Relaxed crystal structures

La2BeTiO6 (R-3), relaxed in r2SCAN:
{"group": "R-3", "cell": {"a": 5.396, "c": 13.13}, "sites": [["La", "6c", 0, 0, 0.2494], ["Be", "3a", 0, 0, 0], ["Ti", "3b", 0, 0, 0.5], ["O", "18f", 0.5417, 0.0059, 0.2514]]}

LaInO3 (Imma), relaxed in r2SCAN:
{"group": "Imma", "cell": {"a": 5.817, "b": 8.356, "c": 5.814}, "sites": [["La", "4e", 0, 0.25, 0.5212], ["In", "4a", 0, 0, 0], ["O", "4e", 0, 0.25, 0.1193], ["O", "8g", 0.25, -0.0697, 0.25]]}

La2LuScO6 (R3), relaxed in r2SCAN:
{"group": "R3", "cell": {"a": 5.847, "c": 14.377}, "sites": [["La", "3a", 0, 0, 0.277], ["La", "3a", 0, 0, 0.7764], ["Lu", "3a", 0, 0, 0.0111], ["Sc", "3a", 0, 0, 0.5098], ["O", "9b", 0.6022, 0.0081, 0.2476], ["O", "9b", -0.0239, -0.6119, 0.75]]}

La2ScInO6 (R3), relaxed in r2SCAN:
{"group": "R3", "cell": {"a": 5.815, "c": 14.139}, "sites": [["La", "3a", 0, 0, 0.277], ["La", "3a", 0, 0, 0.7771], ["In", "3a", 0, 0, 0.015], ["Sc", "3a", 0, 0, 0.5148], ["O", "9b", 0.5976, 0.006, 0.255], ["O", "9b", -0.0181, -0.605, 0.7569]]}

CaLa2TiO6 (R-3), relaxed in r2SCAN:
{"group": "R-3", "cell": {"a": 5.851, "c": 13.755}, "sites": [["Ca", "3a", 0, 0, 0], ["La", "6c", 0, 0, 0.2595], ["Ti", "3b", 0, 0, 0.5], ["O", "18f", 0.0374, 0.421, 0.2495]]}

La2LuScO6 (C2/m), relaxed in r2SCAN:
{"group": "I2/m", "cell": {"a": 5.813, "b": 5.813, "c": 8.299, "beta": 90.63}, "sites": [["La", "4i", 0.5211, 0, 0.249], ["Lu", "2a", 0, 0, 0], ["Sc", "2c", 0.5, 0.5, 0], ["O", "4i", 0.1186, 0, 0.2557], ["O", "8j", 0.2563, 0.2539, -0.068]]}

La2LuScO6 (R3), relaxed in r2SCAN:
{"group": "R3", "cell": {"a": 5.796, "c": 15.386}, "sites": [["La", "3a", 0, 0, 0.361], ["La", "3a", 0, 0, 0.6226], ["Lu", "3a", 0, 0, 0.1417], ["Sc", "3a", 0, 0, 0.8414], ["O", "9b", 0.3178, 0.0438, 0.2383], ["O", "9b", -0.2972, -0.0241, 0.7483]]}
